Relaxed structures: amorphous SiO2/HfO2 with an oxide layer of 75% Al and 25% Yb

Each slab has the added oxide between SiO2 below and HfO2 above. Learned potentials melted, quenched and relaxed it. DFT then relaxed only its middle, for up to 12 steps.

A slab (Al6Hf24O108Si24Yb2), relaxed in r2SCAN:
164
Lattice="10.5 0 0 0 10.5 0 0 0 28" pbc="T T F"
O 4.016 4.548 5.162
O 9.2 5.596 5.234
O 5.059 8.904 5.242
O 1.372 5.433 5.281
O 3.246 7.139 5.341
O 6.581 5.103 5.368
O 7.426 7.683 5.407
O 5.934 2.507 5.525
O 7.062 10.428 5.48
O 8.515 2.015 5.629
O 2.529 9.743 5.62
Si 2.9 5.617 5.749
O 0.161 3.307 5.801
Si 5.436 4.038 5.833
Si 7.759 6.128 5.816
O 0.315 0.647 5.931
Si 3.629 8.592 5.913
Si 6.535 8.962 5.909
Si 0.003 4.905 5.955
Si 7.073 1.446 6.059
Si 9.963 1.967 6.331
Si 1.467 10.311 6.704
O 5.168 4.098 7.448
O 2.956 5.472 7.374
O 7.894 6.068 7.427
O 0.84 8.974 7.423
O 3.792 8.636 7.549
O 6.391 8.9 7.548
O 10.377 5.223 7.554
O 7.075 1.338 7.678
O 2.117 0.875 7.778
O 5.305 6.587 7.908
O 9.82 1.981 7.951
Si 4.356 5.309 8.173
O 4.625 1.343 8.257
Si 5.158 8.145 8.29
Si 9.157 5.873 8.406
Si 6.078 1.378 8.946
O 9.671 7.327 8.899
Si 0.131 8.67 8.873
Si 3.167 1.242 8.956
O 9.666 9.982 9.022
Si 9.805 1.065 9.313
O 2.775 2.683 9.64
O 8.614 5.028 9.641
O 4.206 5.208 9.779
O 6.099 0.076 9.91
O 4.941 8.338 9.856
O 3.409 0.102 10.094
O 8.541 1.582 10.117
O 6.27 2.588 10.064
O 1.081 8.313 10.11
O 0.545 1.169 10.393
Si 4.79 9.822 10.539
Si 2.461 3.454 11.033
O 1.576 4.788 11.02
Si 7.527 2.331 11.094
Si 8.058 5.218 11.171
O 6.426 5.541 11.222
Si 4.821 5.298 11.284
Yb 0.597 6.681 11.303
O 8.098 3.704 11.717
O 3.956 3.863 11.824
O 9.098 6.216 11.868
Si 0.778 1.179 12.017
O 4.859 9.636 12.084
O 2.005 2.307 12.156
O 4.241 6.471 12.249
O 7.369 1.421 12.424
O 1.037 10.216 12.692
O 9.994 1.803 12.758
O 1.778 7.587 13.039
Si 8.577 1.57 13.535
Al 3.101 6.492 13.588
Yb 5.384 8.386 13.576
Al 3.816 3.486 13.677
Si 1.576 9.117 13.802
O 5.271 4.311 13.976
O 2.609 4.838 14.032
O 3.004 9.723 14.266
O 8.668 0.204 14.377
O 8.263 2.757 14.549
O 5.691 10.295 14.554
O 7.199 8.08 14.686
O 3.66 2.13 14.795
O 4.002 7.3 14.844
Al 4.084 0.417 14.926
O 0.6 8.716 15.035
O 0.227 3.825 15.275
O 7.621 5.212 15.297
Al 8.955 4.077 15.388
Al 5.985 4.553 15.471
Al 1.667 4.759 15.494
Hf 7.367 9.937 15.563
O 1.787 6.25 16.399
Hf 7.529 6.999 16.38
O 5.604 5.989 16.522
O 9.461 6.351 16.615
O 4.252 0.326 16.692
O 5.474 3.474 16.816
O 8.839 8.8 16.796
O 2.307 3.812 16.861
Hf 4.086 7.58 16.893
Hf 0.415 7.834 16.859
O 5.844 8.579 16.911
O 9.092 3.753 17.114
O 2.346 8.664 17.062
Hf 0.34 2.658 17.174
O 7.196 0.439 17.318
Hf 3.806 2.312 17.32
O 1.919 1.351 17.412
O 9.778 1.151 17.617
O 7.411 6.255 18.299
Hf 5.739 4.864 18.412
O 3.861 6.234 18.36
Hf 8.959 10.088 18.386
Hf 2.432 10.181 18.398
Hf 5.623 10.153 18.381
Hf 2.132 5.232 18.457
Hf 9.136 5.204 18.458
O 0.469 6.352 18.625
O 0.384 9.213 18.635
O 4.077 1.051 18.903
O 0.512 3.724 18.859
O 3.913 3.73 18.892
O 4.029 8.906 18.86
O 7.357 3.851 18.986
O 7.312 9.118 19.046
O 2.167 4.925 20.53
O 5.669 4.926 20.529
O 9.167 4.925 20.529
O 2.166 10.177 20.542
O 5.669 10.176 20.539
O 9.166 10.176 20.544
O 2.168 2.396 20.729
O 5.665 2.397 20.73
O 9.166 2.397 20.73
O 5.666 7.649 20.733
O 9.167 7.649 20.734
O 2.167 7.651 20.734
Hf 0.417 3.511 21.011
Hf 3.916 3.51 21.013
Hf 7.415 3.511 21.011
Hf 0.417 8.764 21.026
Hf 3.918 8.762 21.024
Hf 7.417 8.763 21.025
Hf 2.167 0.927 22.124
Hf 5.666 0.925 22.123
Hf 9.165 0.929 22.125
Hf 2.166 6.172 22.116
Hf 5.666 6.172 22.116
Hf 9.166 6.171 22.116
O 0.417 2.072 22.541
O 3.915 2.07 22.544
O 7.414 2.072 22.542
O 0.416 4.876 22.486
O 3.918 4.876 22.486
O 7.419 4.877 22.486
O 0.417 7.317 22.545
O 3.915 7.316 22.546
O 7.414 7.317 22.544
O 0.418 10.131 22.501
O 3.921 10.128 22.498
O 7.415 10.13 22.5

A slab (Al6Hf24O108Si24Yb2), relaxed in r2SCAN:
164
Lattice="10.5 0 0 0 10.5 0 0 0 29" pbc="T T F"
O 6.726 3.791 5.428
O 4.233 2.712 5.498
O 1.91 1.123 5.887
O 9.252 4.657 5.924
Si 5.255 3.833 6.113
O 4.84 5.424 6.092
O 0.233 6.815 6.241
O 0.331 9.541 6.263
Si 3.357 1.663 6.414
Si 7.985 3.82 6.456
O 4.16 0.255 6.642
O 8.543 8.26 6.717
O 8.288 2.269 6.774
Si 10.364 5.351 6.879
Si 10.164 8.204 6.876
Si 1.011 0.326 6.989
O 1.026 4.237 7.022
O 6.202 9.382 7.116
O 4.175 7.852 7.248
Si 4.406 6.244 7.458
Si 4.647 9.438 7.495
O 10.489 1.35 7.694
O 2.946 2.609 7.695
O 5.408 3.419 7.71
O 7.623 4.59 7.846
O 3.037 5.492 7.848
Si 7.622 9.087 7.769
Si 8.918 1.454 8.013
Si 2.288 4.052 8.023
O 8.337 10.475 8.106
O 1.908 10.267 8.213
O 9.9 5.67 8.412
O 10.433 8.205 8.49
Si 6.268 4.406 8.699
O 5.475 5.844 8.666
O 4.267 9.809 9.036
O 7.386 8.302 9.155
O 8.599 2.178 9.41
Si 10.288 6.881 9.418
O 2.057 4.093 9.634
Si 1.629 10.47 9.895
O 6.418 3.703 10.095
O 1.16 6.492 10.196
O 0.972 1.398 10.375
O 0.754 9.293 10.548
Si 7.805 2.998 10.551
Si 2.275 5.386 10.597
O 3.801 5.975 10.582
O 9.124 7.034 10.557
Si 7.68 7.799 10.653
Si 4.356 9.845 10.664
O 2.977 0.139 10.854
O 8.656 4.25 11.125
O 6.337 6.983 11.144
O 5.701 10.351 11.345
O 4.026 8.394 11.44
Si 4.743 6.906 11.517
O 7.332 2.087 11.774
O 8.065 8.921 11.783
Si 1.007 1.66 12.003
O 2.068 4.928 12.127
O 10.472 2.888 12.189
Yb 10.327 9.037 12.351
Si 9.444 4.023 12.522
O 2.352 2.325 12.675
Al 6.805 9.885 12.654
O 0.517 0.383 12.825
O 4.419 6.561 13.062
O 1.263 7.62 13.133
O 9.744 5.463 13.172
Si 2.362 3.82 13.31
Si 7.437 2.065 13.397
O 7.796 0.513 13.615
O 8.423 3.395 13.698
O 5.939 8.821 13.69
Hf 3.082 8.05 13.822
O 3.866 4.01 13.952
Al 0.901 6.033 14.159
O 6.163 2.395 14.297
O 1.234 4.255 14.364
O 6.314 5.804 14.556
Al 4.359 5.652 14.768
O 2.624 6.411 14.799
Hf 8.366 5.579 14.863
Al 6.285 7.609 14.85
O 2.381 9.466 14.986
O 10.121 6.674 15.221
Hf 4.721 2.823 15.509
O 10.104 9.643 15.528
O 4.664 7.574 15.62
O 7.845 7.507 15.666
Si 1.158 9.619 15.997
O 3.723 1.285 16.055
O 4.285 4.625 16.306
O 8.605 4.526 16.387
Hf 9.567 7.783 16.875
O 1.245 0.358 17.08
Yb 9.649 0.899 17.178
O 1.102 8.427 17.154
O 5.587 2.464 17.375
O 5.889 9.718 17.426
O 10.484 2.86 17.582
O 0.037 5.972 17.634
O 5.736 6.162 17.619
Hf 4.728 7.94 17.648
Hf 4.371 0.706 17.822
Al 9.631 4.416 17.855
O 8.92 9.533 17.936
Al 4.262 5.017 18.054
O 3.418 9.38 18.238
O 3.338 6.617 18.322
O 8.4 7.194 18.43
O 7.987 1.256 18.499
O 2.71 4.224 18.588
O 8.102 4.282 18.892
Hf 1.544 9.75 18.898
Hf 7.197 9.818 18.925
O 2.879 1.252 18.988
Hf 1.465 2.684 18.972
Hf 6.766 2.728 18.982
Hf 1.481 6.107 18.956
Hf 7.04 6.066 19.057
O 0.321 0.861 19.439
O 5.451 4.411 19.42
O 5.893 8.008 19.431
O 5.695 0.893 19.492
O 0.318 4.425 19.535
O 0.723 7.949 19.539
O 1.593 2.687 21.1
O 6.843 2.69 21.099
O 1.591 6.178 21.101
O 6.842 6.18 21.101
O 1.589 9.678 21.097
O 6.839 9.683 21.096
O 4.315 2.68 21.3
O 9.564 2.681 21.294
O 4.313 6.178 21.3
O 9.563 6.18 21.297
O 4.311 9.676 21.294
O 9.562 9.682 21.288
Hf 0.177 0.931 21.579
Hf 5.425 0.928 21.581
Hf 0.179 4.431 21.584
Hf 5.43 4.43 21.587
Hf 0.176 7.93 21.58
Hf 5.425 7.928 21.583
Hf 2.841 2.677 22.687
Hf 8.091 2.679 22.683
Hf 2.839 6.175 22.689
Hf 8.091 6.18 22.686
Hf 2.838 9.674 22.684
Hf 8.09 9.68 22.679
O 1.543 0.932 23.053
O 3.983 0.922 23.107
O 6.794 0.934 23.053
O 9.235 0.928 23.105
O 1.546 4.43 23.062
O 3.989 4.426 23.113
O 6.797 4.433 23.063
O 9.238 4.429 23.107
O 1.542 7.927 23.056
O 3.984 7.927 23.111
O 6.795 7.935 23.054
O 9.235 7.933 23.105

A slab (Al6Hf24O108Si24Yb2), relaxed in r2SCAN:
164
Lattice="10.5 0 0 0 10.5 0 0 0 29" pbc="T T F"
O 2.177 1.953 5.098
O 4.917 3.121 5.36
O 10.025 1.533 5.516
O 7.594 2.522 5.612
O 1.139 9.95 5.618
O 7.888 10.375 5.745
Si 1.027 1.058 5.876
Si 3.613 2.255 5.871
O 4.228 0.771 6.045
O 7.317 7.693 6.142
Si 8.544 1.323 6.161
Si 6.32 3.353 6.197
O 6.665 4.953 6.205
O 0.892 7.412 6.357
O 9.104 5.886 6.478
O 3.289 8.769 6.496
O 0.946 4.78 6.699
Si 1.653 8.799 6.665
Si 7.343 9.203 6.745
Si 7.544 6.204 6.785
Si 0.102 6.146 7.006
Si 4.272 9.977 7.015
O 5.803 9.532 7.137
O 3.107 3.1 7.171
O 1.308 1.248 7.482
O 6.145 2.661 7.676
Si 2.081 4.221 7.706
O 8.712 1.345 7.805
O 8.376 9.32 8.025
O 3.034 5.487 8.062
O 1.35 9.315 8.207
O 3.615 0.023 8.4
O 7.179 6.339 8.364
Si 2.012 0.276 8.593
O 10.498 6.438 8.586
Si 8.544 0.18 8.929
O 1.269 3.714 9.015
Si 6.349 2.406 9.32
Si 3.407 5.84 9.627
O 7.298 0.99 9.687
O 6.936 3.937 9.652
Si 6.63 5.528 9.697
O 9.891 0.044 9.778
O 4.996 5.881 9.825
O 2.347 7.046 9.882
Si 0.707 6.904 9.988
O 1.934 0.861 10.051
O 5.174 2.068 10.343
Si 1.162 4.149 10.557
O 2.79 4.677 10.807
O 0.364 5.523 10.829
O 0.231 8.23 10.763
O 7.343 6.1 11.042
Si 10.082 9.675 11.141
O 0.721 2.828 11.371
Si 1.471 1.375 11.472
O 8.634 9.489 11.692
O 5.75 8.809 11.95
O 0.526 0.188 12.09
Yb 5.75 1.019 12.176
O 2.799 1.673 12.338
O 3.389 6.819 12.506
O 7.032 2.557 12.582
Al 2.839 5.233 12.611
Si 7.362 6.05 12.679
Al 7.339 8.971 12.675
Al 4.827 7.637 12.895
O 5.779 5.912 13.173
O 8.174 4.806 13.318
O 1.312 4.856 13.266
O 7.883 7.433 13.308
O 3.826 3.956 13.478
O 7.09 10.427 13.648
Si 3.368 2.324 13.73
Si 7.664 3.333 13.802
O 4.719 1.558 14.028
O 4.861 8.487 14.427
O 8.901 2.566 14.526
Al 5.137 4.756 14.529
O 2.113 2.089 14.773
Al 0.908 5.313 14.844
O 6.474 3.606 14.979
Hf 0.065 1.75 15.107
Al 7.797 0.045 15.206
O 9.589 10.464 15.171
O 10.217 6.457 15.487
O 2.371 6.153 15.587
O 5.144 6.08 15.679
O 1.186 8.725 15.78
O 7.601 8.841 15.841
O 0.648 3.863 15.935
O 4.086 3.785 16.091
Hf 5.636 8.1 16.082
Hf 9.658 8.357 16.057
Si 2.177 7.602 16.342
O 7.165 1.066 16.552
Hf 5.686 2.524 16.764
O 0.642 1.454 16.942
Hf 2.341 2.76 16.94
O 4.013 1.425 16.971
O 3.71 7.815 16.957
Hf 3.961 5.541 17.334
O 8.351 4.703 17.484
Yb 10.402 5.375 17.547
O 9.223 7.227 17.636
O 6.243 6.831 17.681
O 1.531 7.109 17.779
O 5.763 4.363 17.915
O 2.358 4.468 17.908
O 5.618 9.541 17.898
O 9.412 9.738 17.901
Si 7.06 5.39 18.075
O 2.259 9.827 18.334
Hf 7.572 0.309 18.591
Hf 4.009 0.257 18.681
Hf 0.482 0.37 18.701
O 5.864 1.697 18.747
O 2.244 1.845 18.858
O 9.153 1.543 18.988
O 4.004 6.313 19.347
Hf 5.739 7.886 19.402
Hf 2.289 7.985 19.417
Hf 9.346 7.914 19.454
O 0.143 6.107 19.583
O 7.367 6.064 19.556
O 7.511 8.899 19.575
O 0.499 8.927 19.814
O 4.062 8.913 19.814
O 0.43 3.507 20.41
O 3.969 3.537 20.435
O 7.453 3.489 20.448
O 7.349 0.902 20.635
O 4.008 0.99 20.612
O 0.511 0.999 20.665
Hf 5.71 2.522 20.831
Hf 9.196 2.521 20.849
Hf 2.196 2.573 20.833
O 2.172 6.958 21.248
O 5.674 6.957 21.243
O 9.186 6.954 21.247
Hf 0.444 5.42 21.447
Hf 3.944 5.423 21.445
Hf 7.448 5.421 21.445
O 2.193 4.435 21.944
O 5.694 4.437 21.942
O 2.177 9.528 21.925
O 5.682 9.53 21.913
O 9.177 9.524 21.928
O 9.192 4.431 21.952
Hf 0.423 0.127 22.472
Hf 3.924 0.129 22.462
Hf 7.425 0.129 22.474
O 2.183 1.465 22.627
O 5.681 1.465 22.629
O 9.184 1.461 22.645
Hf 5.68 7.865 23.048
Hf 2.179 7.86 23.054
Hf 9.183 7.857 23.055
O 0.434 6.606 23.192
O 3.933 6.61 23.186
O 7.434 6.612 23.183
O 0.429 9.047 23.773
O 7.423 9.05 23.774
O 3.936 9.051 23.765

A slab (Al6Hf24O108Si24Yb2), relaxed in r2SCAN:
164
Lattice="10.5 0 0 0 10.5 0 0 0 29" pbc="T T F"
O 7.251 0.693 5.475
O 0.292 7.362 5.506
O 4.544 0.043 5.559
O 1.915 9.595 5.63
O 9.718 9.804 5.591
O 3.735 7.748 5.7
O 5.562 2.706 5.949
O 0.119 4.393 5.923
Si 5.759 1.071 6.112
Si 0.486 8.895 6.075
Si 3.477 9.357 6.081
Si 8.717 0.44 6.207
O 9.642 1.796 6.205
O 4.323 5.068 6.205
Si 0.344 5.976 6.402
Si 3.5 6.407 6.662
Si 5.507 4.121 6.821
Si 10.071 3.192 6.917
O 1.92 6.02 6.88
O 6.832 5.11 6.952
O 9.479 6.137 7.332
O 5.866 0.78 7.708
O 8.721 3.647 7.682
O 0.529 8.757 7.709
O 3.595 9.379 7.709
O 8.28 10.356 7.678
Si 8.234 5.179 7.819
O 0.654 3.058 8.134
O 4.152 6.838 8.089
O 6.113 8.684 8.095
O 5.189 3.599 8.329
Si 6.819 10.139 8.361
Si 4.563 8.34 8.513
O 0.574 0.648 8.705
Si 0.458 9.596 9.081
Si 0.206 2.105 9.386
O 7.971 5.404 9.381
O 3.378 2.624 9.91
Si 4.831 3.334 9.912
O 9.64 9.22 9.886
O 7.206 10.146 9.932
O 4.387 8.816 10.008
O 9.196 2.114 10.061
O 1.676 9.181 10.083
O 7.679 7.605 10.524
Si 8.238 9.086 10.618
O 5.679 2.151 10.724
O 1.018 2.623 10.669
O 4.808 4.71 10.799
Si 8.081 6.066 10.849
Si 2.486 2.264 11.21
O 2.481 0.68 11.627
O 9.496 5.91 11.608
Si 4.739 8.728 11.556
Si 2.001 9.629 11.597
Si 8.989 2.1 11.705
O 7.002 5.406 11.841
O 5.266 7.264 11.81
Si 6.001 1.189 11.995
Si 5.412 5.643 12.032
O 5.748 9.959 11.957
O 7.608 1.347 12.17
O 8.527 9.366 12.196
O 10.106 1.042 12.252
O 3.318 8.989 12.315
O 9.047 3.507 12.439
O 2.955 3.004 12.525
O 0.723 9.254 12.522
Si 9.702 4.938 12.95
Si 9.881 10.074 12.873
O 0.748 4.683 13.238
O 5.358 1.333 13.448
O 4.846 5.444 13.493
Al 2.087 3.741 13.8
O 8.927 5.584 14.221
Yb 7.106 9.883 14.209
Yb 3.754 0.145 14.332
O 9.318 10.106 14.342
O 2.749 7.452 14.478
Al 3.884 6.178 14.774
O 5.185 9.287 14.873
O 2.873 4.751 15.038
O 1.754 10.134 15
O 1.463 2.694 15.074
O 7.309 7.905 15.637
Hf 1.445 8.191 15.696
O 0.5 6.265 15.833
O 7.585 0.297 16.028
Al 1.592 1.142 16.008
Hf 8.964 6.561 15.977
O 9.904 8.435 16.14
O 3.472 1.168 16.173
Al 5.669 8.277 16.25
Al 9.314 10.133 16.153
Hf 1.312 4.524 16.317
O 4.62 6.837 16.302
O 10.396 0.981 16.439
O 2.275 8.399 17.405
O 8.999 5.236 17.451
O 5.62 9.56 17.616
O 0.874 3.136 17.673
O 2.437 5.248 17.741
O 5.256 4.811 17.817
Al 4.044 6.051 17.923
O 1.835 0.431 18.037
Hf 7.24 0.706 17.999
O 9.025 10.085 17.994
Hf 3.86 0.92 18.157
O 5.692 1.885 18.37
O 8.541 2.221 18.409
Hf 10.454 1.305 18.511
O 4.206 7.415 19.019
O 3.386 2.548 19.105
Hf 9.056 4.101 19.202
O 7.357 7.699 19.174
O 0.25 7.845 19.225
Hf 1.825 9.057 19.221
Hf 5.313 3.723 19.339
Hf 1.85 3.94 19.408
Hf 5.627 8.628 19.474
Hf 9.039 8.707 19.48
O 3.784 10.08 19.714
O 7.211 4.558 19.82
O 0.205 5.123 19.849
O 7.169 10.268 19.819
O 0.228 2.617 19.913
O 3.699 4.928 19.919
O 0.208 10.275 19.889
O 1.968 3.814 21.488
O 5.467 3.812 21.485
O 8.964 3.815 21.488
O 1.969 9.065 21.485
O 5.466 9.061 21.486
O 8.964 9.064 21.483
O 1.968 1.091 21.68
O 5.466 1.088 21.681
O 8.966 1.091 21.68
O 1.966 6.34 21.679
O 5.466 6.337 21.68
O 8.966 6.339 21.68
Hf 0.215 5.225 21.971
Hf 3.715 5.223 21.969
Hf 7.215 5.223 21.971
Hf 0.216 10.477 21.967
Hf 3.716 10.474 21.971
Hf 7.216 10.474 21.971
Hf 1.968 2.56 23.071
Hf 5.467 2.559 23.069
Hf 8.966 2.559 23.071
Hf 1.967 7.81 23.067
Hf 5.467 7.807 23.07
Hf 8.966 7.81 23.067
O 0.216 3.853 23.444
O 3.717 3.851 23.442
O 7.214 3.85 23.443
O 0.215 9.103 23.437
O 3.716 9.1 23.443
O 7.217 9.101 23.442
O 0.216 1.411 23.495
O 3.716 1.41 23.498
O 7.217 1.41 23.497
O 0.216 6.662 23.495
O 3.715 6.659 23.494
O 7.216 6.66 23.496

A slab (Al6Hf24O108Si24Yb2), relaxed in r2SCAN:
164
Lattice="10.5 0 0 0 10.5 0 0 0 29" pbc="T T F"
O 6.674 5.241 5.392
O 9.338 4.465 5.532
O 5.724 2.921 5.636
O 8.583 6.984 5.621
O 5.652 0.36 5.766
O 3.814 4.537 5.847
O 0.932 2.723 5.909
O 0.122 8.522 5.864
O 7.84 9.416 5.86
Si 8.158 5.497 6.021
O 5.369 8.294 6.012
O 1.144 0.239 6.106
Si 5.435 4.437 6.091
O 3.397 1.702 6.199
O 3.029 6.829 6.228
Si 9.041 8.372 6.278
Si 5.002 1.686 6.382
Si 6.322 9.556 6.426
Si 0.051 3.935 6.486
Si 1.845 1.586 6.609
O 1.177 5.092 6.708
Si 1.333 9.261 6.71
Si 2.759 5.348 6.81
Si 4.019 7.942 6.844
O 2.973 9.179 6.753
O 8.157 5.403 7.649
O 5.596 4.886 7.653
O 5.412 1.902 7.927
O 9.838 3.473 7.881
O 8.956 8.503 7.9
O 6.14 9.698 8.044
O 1.737 1.59 8.229
O 4.577 7.365 8.28
O 0.969 8.95 8.267
O 3.217 5.222 8.392
Si 8.679 4.283 8.699
Si 4.744 5.787 8.706
Si 9.995 9.21 8.912
O 9.903 0.354 8.962
O 7.448 3.324 9.158
Si 6.086 2.395 9.315
Si 0.763 1.153 9.431
Si 6.163 9.846 9.694
O 9.195 5.041 10.021
O 6.202 0.946 10.062
O 5.082 3.328 10.185
O 5.273 6.141 10.199
O 0.097 2.396 10.253
O 4.931 8.953 10.286
O 9.905 8.786 10.459
O 7.468 9.334 10.524
O 1.593 0.333 10.592
Si 4.624 7.484 10.984
O 1.038 5.119 11.14
O 3.02 7.09 11.072
Si 9.958 4.978 11.418
Si 8.808 9.55 11.423
O 3.121 2.185 11.456
Si 4.289 3.283 11.615
O 9.034 0.686 11.659
Si 10.038 1.947 11.709
O 3.541 4.68 11.915
Si 2.372 5.801 11.851
Si 2.167 1.008 11.99
O 9.441 3.449 12.175
O 5.236 7.573 12.448
O 9.417 5.923 12.585
O 0.786 1.644 12.686
O 5.296 2.898 12.813
O 8.912 8.829 12.835
O 2.88 0.167 13.135
O 1.847 6.191 13.308
Al 8.987 7.296 13.619
Al 8.88 3.785 13.904
O 7.315 4.526 13.899
Al 5.701 7.742 14.056
O 7.375 7.197 14.322
Hf 6.094 2.817 14.598
Al 0.866 5.573 14.578
O 8.326 2.346 14.802
O 10.38 4.103 14.762
O 10.135 6.834 14.97
O 5.101 9.073 15.017
Yb 3.384 0.65 15.054
O 5.85 0.907 15.071
O 5.157 6.357 15.093
Al 6.882 5.672 15.193
O 4.094 2.681 15.386
O 2.179 5.191 15.73
O 1.675 1.763 15.808
Si 5.895 10.088 16.004
O 6.24 4.163 16.097
Yb 10.046 2.108 16.151
Hf 3.69 6.481 16.418
O 2.741 8.204 16.384
O 7.356 9.65 16.43
Hf 2.64 3.434 16.54
O 8.062 5.816 16.558
Al 9.638 6.597 16.664
O 4.827 10.449 17.268
O 9.729 8.106 17.535
O 3.907 4.651 17.605
O 9.851 0.569 17.65
O 9.236 3.458 17.669
Hf 7.386 4.159 17.694
O 0.243 5.79 17.798
O 4.705 7.463 17.826
Hf 8.389 9.584 18.111
O 1.511 3.157 18.222
Hf 3.173 8.981 18.192
O 6.165 2.745 18.45
O 2.148 0.122 18.617
O 6.52 5.35 19.009
O 7.449 8.096 19.018
O 7.272 0.378 19.103
Hf 0.031 4.076 19.131
O 1.974 7.746 19.082
Hf 5.44 0.736 19.275
Hf 0.095 7.427 19.276
Hf 0.409 0.637 19.353
Hf 4.842 4.092 19.355
Hf 5.79 7.269 19.468
O 4.595 9.313 19.758
O 9.874 9.398 19.79
O 4.186 2.258 19.912
O 9.912 2.308 19.918
O 9.638 5.762 19.961
O 4.251 5.882 19.987
O 5.589 0.55 21.516
O 0.341 0.558 21.52
O 0.334 4.067 21.517
O 5.583 4.053 21.511
O 5.591 7.548 21.519
O 0.342 7.572 21.528
O 3.06 0.556 21.712
O 8.31 0.557 21.716
O 3.054 4.056 21.704
O 8.306 4.062 21.711
O 3.061 7.559 21.715
O 8.312 7.561 21.723
Hf 4.17 2.307 21.993
Hf 9.42 2.311 21.997
Hf 4.174 5.805 21.994
Hf 9.425 5.811 22.007
Hf 4.176 9.307 21.999
Hf 9.428 9.311 22.011
Hf 1.587 0.56 23.105
Hf 6.836 0.554 23.104
Hf 1.586 4.06 23.1
Hf 6.832 4.055 23.099
Hf 1.592 7.561 23.11
Hf 6.837 7.554 23.107
O 0.286 2.319 23.471
O 2.73 2.31 23.523
O 5.535 2.306 23.47
O 7.977 2.308 23.522
O 0.293 5.815 23.48
O 2.736 5.806 23.522
O 5.539 5.799 23.473
O 7.982 5.804 23.532
O 0.292 9.319 23.491
O 2.735 9.311 23.528
O 5.54 9.303 23.477
O 7.982 9.308 23.534

A slab (Al6Hf24O108Si24Yb2), relaxed in r2SCAN:
164
Lattice="10.5 0 0 0 10.5 0 0 0 29" pbc="T T F"
O 9.456 5.36 5.482
O 6.75 5.894 5.503
O 4.896 7.964 5.477
O 4.37 0.25 5.778
O 0.571 7.324 5.778
O 1.628 4.806 5.864
O 4.18 5.397 5.936
O 2.514 9.02 5.879
Si 5.356 6.507 6.097
O 6.089 2.103 6.245
O 3.513 2.834 6.223
Si 0.357 5.767 6.217
Si 4.083 9.208 6.202
O 0.042 10.028 6.232
Si 8.049 5.33 6.308
Si 1.043 8.726 6.438
Si 3.06 4.377 6.537
Si 4.574 1.642 6.596
O 7.927 3.803 6.817
O 8.487 1.21 7.014
Si 7.349 2.369 7.225
Si 9.803 0.37 7.436
O 8.207 6.273 7.629
O 5.62 6.753 7.679
O 0.142 5.611 7.838
O 4.476 9.098 7.783
O 1.114 8.47 8.031
O 0.369 1.413 8.14
O 4.504 1.344 8.201
O 2.906 4.525 8.16
Si 4.758 7.742 8.617
O 9.441 9.755 8.565
Si 9.351 6.058 8.743
O 6.78 2.412 8.761
O 3.315 7.041 8.783
Si 0.017 8.71 9.188
Si 5.471 1.744 9.441
Si 2.957 5.594 9.401
O 9.642 7.415 9.545
Si 0.667 1.572 9.761
O 8.968 5.032 9.909
O 0.155 3.083 10.004
O 2.236 1.385 10.11
O 1.545 5.597 10.226
O 5.255 7.888 10.171
O 6.09 0.563 10.382
O 4.505 2.628 10.429
O 1.038 9.018 10.366
O 4.047 5.628 10.644
O 10.329 0.695 10.846
Si 9.552 3.874 10.834
Si 3.287 1.881 11.265
Si 4.402 7.085 11.345
O 8.332 3.07 11.436
Si 1.157 5.73 11.792
O 3.12 8.098 11.775
Si 1.539 8.529 11.796
O 4.106 0.649 12.014
Si 5.776 0.588 11.985
O 0.063 4.481 12.094
O 0.632 7.208 12.159
O 2.482 2.772 12.317
Si 10.423 0.255 12.446
O 6.366 1.905 12.721
O 6.432 4.503 12.701
O 2.397 5.456 12.75
O 1.304 9.819 12.736
Si 7.361 3.212 12.76
O 5.057 6.935 12.807
O 6.204 9.798 12.844
O 9.212 9.769 12.799
Al 1 3.083 13.167
O 0.112 1.631 13.262
Al 5.564 5.514 13.775
O 8.353 3.224 13.998
Yb 4.408 9.191 14.049
Hf 7.896 9.385 14.297
O 4.112 4.519 14.407
Si 2.617 5.213 14.351
O 1.324 4.151 14.578
O 3.848 0.63 14.8
O 8.168 0.544 14.994
O 6.325 6.117 15.174
O 2.546 6.571 15.151
O 6.11 8.859 15.241
Al 8.313 2.215 15.402
Yb 4.484 2.587 15.477
O 8.701 8.126 15.759
O 3.351 8.844 15.919
O 6.638 2.599 16.031
O 2.397 2.604 16.22
O 9.862 2.564 16.238
Al 3.042 0.032 16.271
Al 0.808 3.669 16.341
Hf 6.481 7.396 16.59
O 0.153 5.332 16.936
Hf 2.917 7.205 17.104
Hf 9.766 7.153 17.229
O 1.582 0.269 17.29
O 4.282 0.721 17.421
O 2.636 5.161 17.404
O 7.94 6.353 17.516
O 4.83 6.646 17.479
O 8.169 1.012 17.624
O 4.597 3.229 17.605
O 1.104 7.892 17.678
Al 9.686 2.104 18.018
Hf 6.581 2.399 18.033
Hf 2.795 2.287 18.187
O 0.788 3.096 18.22
O 6.408 9.078 18.311
O 8.447 3.34 18.409
O 9.575 8.846 18.582
O 3.122 8.856 18.684
Hf 1.279 5.037 18.947
Hf 4.486 5.028 18.924
Hf 1.169 9.69 18.866
Hf 4.674 10.005 19.006
Hf 8.089 10.087 18.969
Hf 7.898 5.147 19.111
O 6.234 3.92 19.233
O 9.98 0.867 19.366
O 9.881 6.021 19.381
O 2.833 0.776 19.542
O 6.286 0.937 19.468
O 2.906 3.741 19.522
O 2.836 6.321 19.506
O 6.279 6.283 19.576
O 1.099 4.995 21.105
O 4.606 4.996 21.107
O 8.1 4.992 21.109
O 1.099 10.245 21.105
O 4.609 10.245 21.106
O 8.1 10.243 21.109
O 1.098 2.268 21.298
O 4.601 2.27 21.3
O 8.098 2.268 21.305
O 1.101 7.52 21.297
O 4.603 7.52 21.301
O 8.101 7.519 21.303
Hf 2.851 1.156 21.589
Hf 6.349 1.153 21.594
Hf 9.848 1.153 21.592
Hf 2.851 6.406 21.589
Hf 6.352 6.403 21.593
Hf 9.85 6.404 21.591
Hf 1.1 3.74 22.687
Hf 4.601 3.739 22.689
Hf 8.099 3.739 22.692
Hf 1.102 8.99 22.688
Hf 4.604 8.99 22.69
Hf 8.102 8.989 22.692
O 2.848 2.592 23.113
O 6.347 2.589 23.119
O 9.851 2.591 23.116
O 2.849 5.032 23.059
O 6.35 5.03 23.066
O 9.849 5.032 23.063
O 2.851 7.842 23.114
O 6.352 7.838 23.119
O 9.854 7.841 23.115
O 2.852 10.282 23.058
O 6.351 10.28 23.068
O 9.851 10.281 23.064
